Relaxed structures from a DFT study of Ga on As's site at the Ga core of the 30° Shockley partial in GaAs (F-43m)

They can include metastable forms and reference structures, such as a clean host or a free molecule. Learned potentials proposed many of the starting structures, and made any amorphous part.

The defect in the dipole's cell (As287Ga289), relaxed in r2SCAN:
576
Lattice="21.4436 -19.6645 0.9696 20.3312 19.6645 -0.8532 0 0 16.0337" pbc="T T T"
As 12.493 9.403 -0.362
Ga 28.722 10.224 -0.281
As 17.198 6.131 -0.184
Ga 26.456 6.941 -0.186
As 19.488 9.396 -0.169
As 26.425 9.39 -0.203
Ga 14.826 10.221 -0.245
Ga 21.804 10.208 -0.159
As 14.844 12.683 -0.235
Ga 17.172 13.505 -0.159
Ga 24.111 13.476 -0.156
As 21.915 2.851 -0.059
Ga 17.266 3.681 -0.113
Ga 24.218 3.67 -0.075
As 24.152 6.122 -0.14
Ga 19.518 6.943 -0.148
As 21.802 12.662 -0.134
As 24.133 15.93 -0.089
As 17.225 15.966 -0.097
Ga 19.559 16.785 -0.052
As 12.972 -0.455 0.141
Ga 15.219 0.415 0.056
Ga 22.032 0.399 0.06
Ga 12.987 -2.916 0.285
Ga 26.851 -2.871 0.257
As 29.288 -6.945 0.405
As 31.638 -3.597 0.41
Ga 10.728 -6.302 0.467
Ga 31.618 -6.08 0.494
As 10.756 -3.894 0.472
As 8.391 -7.007 0.594
Ga 6.097 -2.904 0.713
Ga 34.001 -2.794 0.805
As 6.138 -0.43 0.851
As 41.159 -0.412 1.046
Ga 3.899 0.44 0.95
Ga 38.842 0.416 1.065
As 34.127 -0.343 1.218
As 4.22 2.882 1.192
Ga 6.58 3.685 1.26
As 6.635 6.142 1.364
Ga 34.476 3.779 1.51
As 34.52 6.214 1.541
Ga 8.98 6.927 1.555
Ga 11.327 10.251 1.615
As 11.429 2.808 1.68
As 32.185 3.001 1.712
As 13.691 6.129 1.72
Ga 29.9 7.016 1.707
As 29.888 9.45 1.709
As 9.582 -0.621 1.759
Ga 13.745 3.674 1.798
As 27.62 6.14 1.814
Ga 16.019 6.947 1.802
As 15.999 9.403 1.772
As 22.962 9.388 1.843
Ga 18.322 10.221 1.827
Ga 25.271 10.201 1.811
As 18.331 12.679 1.848
As 25.261 12.652 1.831
As 18.439 2.856 1.917
As 25.38 2.855 1.938
Ga 20.751 3.671 1.934
Ga 27.673 3.685 1.891
As 20.683 6.123 1.867
Ga 22.995 6.935 1.865
Ga 20.652 13.493 1.876
As 20.698 15.95 1.945
Ga 23.015 16.776 1.939
As 30.025 -0.412 2.019
As 16.285 -0.413 2.117
As 23.211 -0.423 2.074
Ga 11.766 0.396 2.073
Ga 18.586 0.408 2.079
Ga 25.504 0.402 2.058
As 18.716 -16.79 2.183
Ga 21.032 -15.961 2.154
As 21.1 -13.504 2.24
As 21.041 -3.685 2.196
Ga 16.411 -2.865 2.217
Ga 23.353 -2.874 2.205
Ga 16.497 -12.66 2.305
Ga 23.421 -12.687 2.253
As 16.5 -10.211 2.331
As 23.445 -10.23 2.286
Ga 18.809 -9.401 2.287
Ga 25.77 -9.419 2.331
As 25.762 -6.962 2.309
As 18.787 -6.949 2.272
Ga 14.155 -6.153 2.35
Ga 21.099 -6.138 2.259
As 14.117 -3.7 2.305
As 28.046 -3.687 2.298
Ga 30.366 -2.832 2.336
Ga 28.088 -6.144 2.382
Ga 9.553 -3.009 2.403
Ga 32.165 0.644 2.379
As 30.448 -10.262 2.483
Ga 11.875 -9.432 2.469
As 11.86 -6.991 2.494
As 32.79 -6.938 2.533
Ga 7.233 -6.205 2.615
Ga 35.132 -6.145 2.729
As 7.249 -3.76 2.663
Ga 7.493 0.413 2.737
As 35.181 -3.686 2.796
Ga 37.536 -2.884 2.899
As 2.809 -0.422 2.947
Ga 0.515 0.421 2.988
As 37.775 -0.429 3.092
Ga 35.495 0.379 3.169
As 7.796 2.826 3.252
As 35.613 2.865 3.446
Ga 10.17 3.585 3.605
As 10.163 6.07 3.592
Ga 33.376 7.005 3.568
As 12.493 9.403 3.646
Ga 31.087 3.846 3.732
As 31.052 6.262 3.704
Ga 12.493 6.929 3.698
Ga 28.736 10.223 3.737
As 14.93 2.853 3.846
As 17.192 6.123 3.823
Ga 26.467 6.948 3.825
As 19.487 9.397 3.835
As 26.431 9.399 3.808
Ga 14.826 10.219 3.763
Ga 21.805 10.213 3.847
As 14.844 12.681 3.778
Ga 24.125 13.488 3.849
As 28.846 2.86 3.878
Ga 17.257 3.67 3.898
Ga 24.227 3.67 3.939
As 24.162 6.124 3.871
Ga 19.512 6.942 3.86
As 21.811 12.67 3.87
Ga 17.175 13.492 3.859
As 17.229 15.949 3.937
As 24.173 15.948 3.913
As 21.925 2.853 3.953
Ga 19.557 16.776 3.967
As 19.776 -0.416 4.08
As 26.635 -0.426 4.097
Ga 15.061 0.41 4.089
Ga 22.073 0.403 4.075
Ga 28.919 0.38 4.05
As 22.176 -16.784 4.151
Ga 17.574 -15.958 4.209
Ga 24.507 -15.955 4.169
As 17.578 -3.686 4.219
As 24.531 -3.694 4.23
Ga 19.881 -2.867 4.192
As 12.735 -0.435 4.196
As 17.638 -13.499 4.289
As 24.58 -13.5 4.26
Ga 19.948 -12.681 4.254
Ga 26.913 -12.688 4.327
As 19.963 -10.224 4.287
As 26.948 -10.227 4.349
Ga 15.349 -9.405 4.348
Ga 22.28 -9.41 4.286
As 15.327 -6.958 4.338
As 22.264 -6.956 4.271
Ga 17.631 -6.138 4.279
Ga 24.585 -6.147 4.298
Ga 12.939 -2.882 4.297
Ga 26.851 -2.873 4.271
As 13.047 -10.228 4.441
As 29.297 -6.939 4.411
As 31.656 -3.588 4.406
Ga 29.283 -9.412 4.459
Ga 10.668 -6.138 4.486
Ga 31.628 -6.072 4.5
As 10.634 -3.659 4.496
As 8.382 -6.993 4.609
Ga 6.163 -2.903 4.712
Ga 34.045 -2.853 4.815
As 6.409 -0.439 4.803
Ga 4.08 0.416 4.912
Ga 32.266 0.644 4.866
As 41.152 -0.424 5.094
Ga 38.868 0.418 5.149
As 34.401 -0.438 5.201
As 4.245 2.872 5.186
Ga 6.593 3.675 5.251
As 6.645 6.136 5.36
Ga 34.521 3.76 5.48
As 34.537 6.201 5.541
Ga 8.985 6.927 5.555
Ga 11.327 10.253 5.622
As 11.385 2.784 5.711
As 32.246 2.962 5.671
As 13.677 6.11 5.732
Ga 29.916 6.985 5.745
As 29.894 9.428 5.731
Ga 13.724 3.648 5.815
As 27.625 6.133 5.825
Ga 16.011 6.931 5.808
As 15.998 9.387 5.775
Ga 18.322 10.209 5.835
Ga 25.265 10.2 5.819
As 25.252 12.649 5.845
As 18.442 2.858 5.922
Ga 20.752 3.673 5.94
Ga 27.689 3.677 5.869
As 20.681 6.126 5.873
Ga 22.993 6.937 5.869
As 22.957 9.389 5.851
As 18.338 12.665 5.858
Ga 20.658 13.487 5.882
Ga 23.026 16.779 5.936
As 30.275 -0.353 6.006
As 25.393 2.851 5.951
As 20.71 15.943 5.951
As 16.305 -0.419 6.064
As 23.225 -0.42 6.107
Ga 18.597 0.409 6.052
Ga 25.528 0.399 6.104
As 18.716 -16.783 6.196
Ga 21.03 -15.953 6.167
As 21.101 -13.498 6.25
As 21.044 -3.683 6.21
Ga 16.411 -2.87 6.211
Ga 23.356 -2.872 6.216
Ga 16.507 -12.66 6.311
Ga 23.42 -12.676 6.263
As 16.504 -10.211 6.343
As 23.449 -10.22 6.293
Ga 18.812 -9.4 6.297
Ga 25.776 -9.408 6.341
As 18.788 -6.948 6.286
As 25.776 -6.949 6.316
Ga 14.159 -6.158 6.344
Ga 21.1 -6.136 6.27
As 14.118 -3.706 6.283
As 28.082 -3.664 6.301
Ga 30.412 -2.793 6.339
Ga 11.625 0.384 6.269
Ga 11.873 -9.436 6.444
As 11.861 -6.997 6.436
Ga 28.105 -6.126 6.388
As 30.449 -10.263 6.489
As 32.788 -6.936 6.544
Ga 7.222 -6.211 6.634
Ga 9.518 -3.006 6.62
As 7.219 -3.772 6.709
Ga 35.133 -6.158 6.751
As 35.183 -3.702 6.831
Ga 37.529 -2.876 6.923
As 2.878 -0.419 6.891
Ga 7.342 0.433 6.937
Ga 0.594 0.423 6.954
As 9.512 -0.613 7.248
As 37.726 -0.414 7.15
Ga 35.436 0.456 7.234
As 7.754 2.851 7.279
As 35.613 2.909 7.469
Ga 10.145 3.6 7.626
As 10.152 6.077 7.602
Ga 33.379 7.002 7.566
Ga 31.128 3.676 7.74
As 31.094 6.145 7.713
Ga 12.487 6.928 7.705
As 12.492 9.398 7.651
Ga 28.722 10.221 7.738
As 17.195 6.133 7.833
Ga 26.458 6.937 7.828
As 19.485 9.397 7.848
As 26.424 9.388 7.813
Ga 14.831 10.2 7.767
As 14.857 12.653 7.781
As 14.949 2.852 7.853
As 28.843 2.874 7.889
Ga 17.262 3.683 7.903
Ga 24.223 3.67 7.94
As 24.152 6.122 7.877
Ga 19.514 6.945 7.868
Ga 21.8 10.21 7.858
As 21.799 12.664 7.884
Ga 17.182 13.486 7.863
Ga 24.108 13.479 7.861
As 17.242 15.942 7.943
As 24.13 15.933 7.93
Ga 29.106 0.437 8.025
As 21.918 2.852 7.958
Ga 19.575 16.776 7.974
As 19.734 -0.414 8.091
As 26.777 -0.411 8.096
Ga 15.214 0.415 8.072
Ga 22.038 0.4 8.082
As 22.194 -16.782 8.15
Ga 17.59 -15.953 8.228
Ga 24.521 -15.955 8.167
As 17.563 -3.682 8.229
As 24.548 -3.682 8.234
Ga 19.869 -2.865 8.199
As 12.968 -0.456 8.157
As 17.643 -13.494 8.3
As 24.587 -13.5 8.259
Ga 19.953 -12.677 8.266
Ga 26.921 -12.697 8.328
As 19.97 -10.221 8.296
Ga 22.286 -9.406 8.296
As 15.312 -6.954 8.349
As 22.273 -6.95 8.278
Ga 17.619 -6.135 8.288
Ga 24.594 -6.138 8.304
Ga 12.985 -2.916 8.302
Ga 26.872 -2.865 8.269
As 13.028 -10.213 8.445
As 26.95 -10.233 8.355
Ga 15.338 -9.405 8.356
As 29.295 -6.941 8.419
As 31.649 -3.587 8.426
Ga 29.283 -9.416 8.467
Ga 10.725 -6.301 8.485
Ga 31.625 -6.073 8.514
As 10.753 -3.893 8.489
As 8.389 -7.009 8.612
Ga 6.093 -2.901 8.73
Ga 34.032 -2.849 8.843
As 6.135 -0.427 8.869
Ga 3.895 0.441 8.97
As 41.253 -0.427 9.075
Ga 38.974 0.416 9.118
As 34.312 -0.41 9.212
As 4.215 2.883 9.208
Ga 6.577 3.682 9.275
As 6.632 6.138 9.381
Ga 34.532 3.77 9.527
As 34.536 6.208 9.548
Ga 8.978 6.922 9.57
Ga 11.323 10.241 9.629
As 11.426 2.808 9.696
As 13.688 6.128 9.737
Ga 29.916 6.987 9.705
As 29.893 9.429 9.717
As 9.578 -0.62 9.775
As 32.259 2.936 9.787
Ga 13.743 3.674 9.815
As 27.625 6.136 9.825
Ga 16.017 6.945 9.821
As 15.997 9.4 9.795
Ga 18.321 10.217 9.849
Ga 25.267 10.203 9.824
As 25.259 12.654 9.847
As 18.435 2.857 9.932
As 25.389 2.852 9.949
Ga 20.747 3.673 9.947
Ga 27.681 3.682 9.892
As 20.679 6.125 9.883
Ga 22.991 6.938 9.878
As 22.958 9.39 9.859
As 18.331 12.673 9.877
Ga 20.651 13.49 9.899
As 20.699 15.945 9.976
Ga 23.016 16.775 9.963
As 16.28 -0.414 10.132
As 23.239 -0.418 10.083
As 30.202 -0.399 10.133
Ga 11.763 0.396 10.09
Ga 18.579 0.41 10.092
Ga 25.546 0.4 10.059
As 18.742 -16.783 10.204
Ga 21.048 -15.954 10.173
As 21.048 -3.681 10.211
Ga 16.409 -2.866 10.233
Ga 23.362 -2.87 10.217
As 21.11 -13.498 10.258
Ga 16.51 -12.658 10.321
Ga 23.428 -12.683 10.27
As 16.505 -10.209 10.346
As 23.449 -10.226 10.302
Ga 18.814 -9.398 10.302
Ga 25.773 -9.416 10.347
As 25.767 -6.958 10.324
As 18.791 -6.946 10.288
Ga 21.104 -6.134 10.274
As 14.115 -3.701 10.32
As 28.059 -3.682 10.31
Ga 14.154 -6.154 10.365
Ga 28.094 -6.143 10.396
Ga 9.551 -3.008 10.419
Ga 30.391 -2.856 10.38
As 30.443 -10.27 10.5
Ga 11.874 -9.434 10.481
As 11.859 -6.993 10.509
Ga 32.436 0.567 10.475
As 32.785 -6.954 10.55
Ga 7.23 -6.201 10.629
Ga 35.137 -6.182 10.739
As 7.246 -3.757 10.68
As 35.174 -3.748 10.829
Ga 7.488 0.414 10.756
Ga 37.519 -2.898 10.921
As 2.825 -0.425 10.981
Ga 0.537 0.418 11.035
As 37.864 -0.447 11.093
Ga 35.623 0.403 11.188
As 7.794 2.826 11.269
As 35.671 2.891 11.46
Ga 10.168 3.584 11.622
As 10.162 6.068 11.609
Ga 33.383 7.002 11.572
Ga 31.074 3.833 11.733
As 31.059 6.251 11.714
Ga 12.491 6.928 11.715
As 12.491 9.4 11.664
Ga 28.735 10.224 11.738
As 17.19 6.125 11.843
Ga 26.463 6.95 11.831
As 26.431 9.4 11.818
Ga 14.823 10.219 11.788
As 14.837 12.679 11.806
As 14.928 2.854 11.863
As 28.832 2.875 11.899
Ga 17.255 3.672 11.915
Ga 24.221 3.672 11.943
As 24.159 6.125 11.881
Ga 19.511 6.941 11.878
As 19.486 9.396 11.856
Ga 21.804 10.212 11.866
As 21.811 12.668 11.891
Ga 17.166 13.495 11.881
Ga 24.125 13.487 11.868
As 24.175 15.946 11.935
As 21.92 2.854 11.961
As 17.214 15.952 11.965
Ga 19.544 16.776 11.992
As 19.772 -0.416 12.086
As 26.661 -0.424 12.108
Ga 15.059 0.411 12.105
Ga 22.067 0.403 12.071
Ga 28.941 0.41 12.066
As 22.18 -16.785 12.175
Ga 24.507 -15.958 12.19
Ga 17.613 -15.929 12.231
As 17.578 -3.686 12.234
As 24.537 -3.689 12.245
Ga 19.881 -2.867 12.205
As 12.733 -0.434 12.212
As 17.657 -13.477 12.308
As 24.577 -13.505 12.279
Ga 19.963 -12.667 12.273
Ga 26.907 -12.698 12.344
As 19.971 -10.213 12.304
Ga 22.286 -9.403 12.303
As 22.268 -6.95 12.287
Ga 17.631 -6.138 12.294
Ga 24.589 -6.143 12.314
Ga 12.939 -2.883 12.313
Ga 26.859 -2.875 12.283
As 26.936 -10.24 12.366
Ga 15.349 -9.405 12.362
As 15.326 -6.958 12.353
As 29.268 -6.972 12.428
As 31.605 -3.674 12.426
As 13.047 -10.23 12.451
Ga 29.267 -9.436 12.477
Ga 10.668 -6.138 12.5
Ga 31.592 -6.129 12.52
As 10.634 -3.659 12.511
As 8.382 -6.993 12.618
Ga 6.164 -2.903 12.732
Ga 33.934 -2.826 12.754
As 6.412 -0.44 12.827
Ga 4.084 0.414 12.943
Ga 34.264 -0.456 12.952
As 41.137 -0.424 13.131
Ga 38.841 0.41 13.19
As 4.246 2.87 13.208
Ga 6.594 3.673 13.271
Ga 32.214 0.687 13.385
As 6.643 6.133 13.378
Ga 34.538 3.776 13.491
As 34.534 6.215 13.554
Ga 8.984 6.923 13.574
Ga 11.325 10.248 13.642
As 11.386 2.785 13.728
As 32.212 3.065 13.734
Ga 29.902 7.008 13.74
As 29.889 9.444 13.734
Ga 13.725 3.65 13.833
As 13.677 6.112 13.751
As 27.615 6.145 13.834
Ga 16.01 6.935 13.83
As 15.996 9.393 13.8
Ga 25.267 10.198 13.834
As 18.442 2.857 13.937
Ga 27.661 3.694 13.888
As 20.683 6.124 13.889
Ga 22.994 6.935 13.884
As 22.959 9.387 13.867
Ga 18.321 10.212 13.856
As 25.254 12.647 13.861
As 18.335 12.669 13.878
Ga 20.655 13.488 13.901
As 25.373 2.855 13.958
Ga 20.752 3.672 13.954
As 20.707 15.944 13.97
Ga 23.025 16.778 13.955
As 16.306 -0.419 14.079
As 23.198 -0.423 14.104
As 30.151 -0.382 14.095
Ga 18.598 0.409 14.064
Ga 25.488 0.402 14.088
As 18.72 -16.786 14.222
Ga 21.032 -15.955 14.193
As 21.041 -3.685 14.225
Ga 16.411 -2.87 14.226
Ga 23.353 -2.874 14.229
As 21.101 -13.498 14.27
Ga 16.507 -12.651 14.327
Ga 23.419 -12.678 14.282
As 23.446 -10.223 14.312
Ga 18.813 -9.397 14.314
As 25.767 -6.955 14.336
As 18.787 -6.946 14.302
Ga 21.099 -6.137 14.286
As 14.119 -3.705 14.299
As 28.064 -3.673 14.325
Ga 11.628 0.385 14.287
As 16.503 -10.204 14.36
Ga 25.772 -9.413 14.36
As 11.863 -6.997 14.45
Ga 14.16 -6.157 14.359
Ga 28.095 -6.137 14.407
Ga 30.4 -2.837 14.363
As 30.446 -10.268 14.506
Ga 11.874 -9.437 14.457
As 32.782 -6.946 14.562
Ga 7.225 -6.214 14.648
Ga 9.521 -3.007 14.637
As 7.223 -3.774 14.725
Ga 35.116 -6.123 14.765
As 35.129 -3.662 14.811
Ga 37.469 -2.853 14.926
As 2.864 -0.419 14.918
Ga 0.573 0.418 14.985
Ga 7.349 0.433 14.957
As 37.524 -0.377 15.116
Ga 35.147 0.546 15.163
As 9.517 -0.614 15.267
As 7.758 2.851 15.298
As 35.588 2.945 15.506
Ga 10.148 3.602 15.645
As 10.154 6.079 15.621
Ga 33.372 7.009 15.586
As 31.059 6.222 15.727
Ga 12.489 6.931 15.725
Ga 31.056 3.784 15.768
As 14.952 2.852 15.87
As 28.801 2.891 15.899
Ga 28.933 0.444 16.038
As 19.73 -0.415 16.105
As 26.658 -0.42 16.097
As 22.193 -16.786 16.174
Ga 24.52 -15.957 16.188
Ga 17.578 -15.946 16.241
As 17.562 -3.682 16.245
Ga 19.868 -2.866 16.215
As 17.635 -13.49 16.317
As 24.585 -13.502 16.279
Ga 19.947 -12.677 16.282
Ga 26.919 -12.699 16.346
As 19.966 -10.222 16.313
Ga 22.281 -9.409 16.314
As 22.266 -6.955 16.297
Ga 17.619 -6.134 16.305
Ga 24.586 -6.145 16.323
As 24.533 -3.69 16.254
As 26.947 -10.235 16.373
Ga 15.337 -9.402 16.374
As 15.311 -6.951 16.366
As 13.026 -10.208 16.462
Ga 29.28 -9.419 16.483
